Relaxed surfaces of ZnSc5N6 (R3m)

Miller indices refer to the conventional cell with roughly a = 3.2 Å, c = 47.3 Å. A slab's termination, or an adsorbate's site, needn't be the most stable one. Unless it was free, the lattice is the bulk crystal's, which may come from another functional.

A (0 1 -1 11) slab (48 N, 40 Sc and 8 Zn atoms, net moment 5.5 μB), relaxed in r2SCAN with the first 48 atoms held:
96
Lattice="3.1946 0 0 -1.5973 18.6656 0 0 0 32.1315" pbc="T T F"
N 1.597 12.621 12.089
Sc 0 11.23 12.249
N 1.597 9.545 12.275
N 1.597 6.394 12.422
Sc 0 8.013 12.371
Sc 0 4.824 12.503
Sc 0 1.637 12.635
N 1.597 3.232 12.569
N 1.597 0.069 12.717
Sc 1.597 17.108 12.764
N 0 15.595 12.883
Zn 1.597 14.22 13.097
N 0 11.134 14.355
N 0 8.057 14.581
Sc 1.597 9.734 14.573
N 0 4.899 14.741
Sc 1.597 6.516 14.691
Sc 1.597 3.326 14.822
N 0 1.733 14.888
Sc 1.597 0.139 14.954
N 1.597 17.235 15.037
Sc 0 15.614 15.084
N 1.597 14.087 15.192
Zn 0 12.714 15.404
N 1.597 9.623 16.727
N 1.597 6.547 16.914
Sc 0 8.232 16.888
Sc 0 5.015 17.01
Sc 0 1.827 17.142
N 1.597 3.397 17.061
N 1.597 0.234 17.208
Sc 1.597 17.305 17.274
Sc 1.597 14.11 17.403
N 0 15.737 17.356
N 0 12.597 17.522
Zn 1.597 11.223 17.735
N 0 8.137 18.993
N 0 5.06 19.22
Sc 1.597 6.736 19.212
Sc 1.597 3.518 19.329
N 0 1.901 19.379
Sc 1.597 0.328 19.46
N 1.597 17.401 19.527
Sc 0 15.807 19.593
Sc 0 12.616 19.723
N 1.597 14.237 19.675
N 1.597 11.089 19.831
Zn 0 9.716 20.043
N 1.597 15.633 7.43
Sc 0 14.12 7.631
N 1.597 12.52 7.683
Sc 0 10.983 7.81
Sc 0 7.826 7.939
N 1.597 9.374 7.854
N 1.597 6.237 7.994
N 1.597 3.119 8.127
Sc 0 4.663 8.074
N 1.597 0.038 8.24
Sc 0 1.51 8.193
Zn 1.597 17.354 8.276
N 0 14.146 9.638
N 0 11.055 9.943
Sc 1.597 12.768 9.956
N 0 7.897 10.103
Sc 1.597 9.524 10.068
N 0 4.739 10.246
Sc 1.597 6.332 10.2
Sc 1.597 3.143 10.334
N 0 1.581 10.376
Sc 0 18.59 10.424
N 1.597 17.096 10.526
Zn 0 15.732 10.696
N 1.597 6.599 21.346
Sc 0 2.01 21.638
N 1.597 3.543 21.608
Sc 0 5.251 21.599
N 1.597 0.391 21.713
Sc 1.597 17.483 21.761
Sc 1.597 14.303 21.897
N 0 15.899 21.854
Sc 1.597 11.122 22.025
N 0 12.739 22
N 0 9.602 22.158
Zn 1.597 8.234 22.292
N 0 1.989 23.848
Sc 1.597 3.633 23.811
N 0 5.024 23.82
Sc 1.597 0.469 23.89
Sc 0 15.976 24.023
N 1.597 17.544 23.967
N 1.597 14.408 24.106
N 1.597 11.258 24.247
Sc 0 12.811 24.16
Sc 0 9.646 24.291
Zn 0 6.839 24.361
N 1.597 8.11 24.421

A (0 1 -1 11) slab (48 N, 40 Sc and 8 Zn atoms, net moment 5.5 μB), relaxed in r2SCAN with the first 48 atoms held:
96
Lattice="3.1946 0 0 -1.5973 18.6656 0 0 0 32.197" pbc="T T F"
N 0 11.134 12.089
N 0 8.057 12.315
Sc 1.597 9.734 12.307
Sc 1.597 6.516 12.425
N 0 4.899 12.475
N 0 1.733 12.622
Sc 1.597 3.326 12.556
Sc 1.597 0.139 12.688
Sc 0 15.614 12.818
N 1.597 17.235 12.771
N 1.597 14.087 12.926
Zn 0 12.714 13.138
N 1.597 9.623 14.462
N 1.597 6.547 14.648
Sc 0 8.232 14.622
Sc 0 5.015 14.744
N 1.597 3.397 14.795
N 1.597 0.234 14.942
Sc 0 1.827 14.876
Sc 1.597 17.305 15.008
Sc 1.597 14.11 15.137
N 0 15.737 15.09
N 0 12.597 15.256
Zn 1.597 11.223 15.47
N 0 8.137 16.727
Sc 1.597 6.736 16.946
N 0 5.06 16.954
N 0 1.901 17.114
Sc 1.597 3.518 17.064
Sc 1.597 0.328 17.195
Sc 0 15.807 17.327
N 1.597 17.401 17.261
N 1.597 14.237 17.409
Sc 0 12.616 17.457
N 1.597 11.089 17.565
Zn 0 9.716 17.777
N 1.597 6.625 19.1
N 1.597 3.549 19.287
Sc 0 5.234 19.26
N 1.597 0.399 19.434
Sc 0 2.017 19.383
Sc 1.597 17.494 19.514
Sc 1.597 14.307 19.647
N 0 15.902 19.581
N 0 12.739 19.728
Sc 1.597 11.112 19.776
N 0 9.599 19.895
Zn 1.597 8.225 20.108
N 0 14.137 7.461
Sc 1.597 12.611 7.639
N 0 11.019 7.695
N 0 7.879 7.907
Sc 1.597 9.489 7.857
N 0 4.741 8.048
Sc 1.597 6.331 7.995
Sc 1.597 3.166 8.128
Sc 1.597 0.011 8.246
N 0 1.621 8.18
Zn 0 15.851 8.324
N 1.597 17.204 8.291
N 1.597 12.677 9.645
N 1.597 9.568 10.002
Sc 0 11.288 10.001
Sc 0 8.033 10.12
N 1.597 6.402 10.157
N 1.597 3.241 10.3
Sc 0 4.837 10.253
N 1.597 0.082 10.429
Sc 0 1.645 10.387
Sc 1.597 17.091 10.475
N 0 15.598 10.578
Zn 1.597 14.232 10.751
N 0 5.133 21.377
Sc 1.597 0.516 21.694
N 0 2.06 21.661
Sc 1.597 3.754 21.651
Sc 0 15.988 21.815
N 1.597 17.564 21.767
N 1.597 14.404 21.908
Sc 0 12.808 21.951
Sc 0 9.632 22.083
N 1.597 11.245 22.056
N 1.597 8.108 22.211
Zn 0 6.749 22.363
N 1.597 0.496 23.901
Sc 0 2.149 23.866
N 1.597 3.534 23.863
Sc 1.597 17.643 23.944
N 0 16.05 24.02
Sc 1.597 14.483 24.077
Sc 1.597 11.32 24.217
N 0 12.915 24.162
N 0 9.766 24.307
Zn 1.597 5.345 24.42
Sc 1.597 8.154 24.353
N 0 6.621 24.486
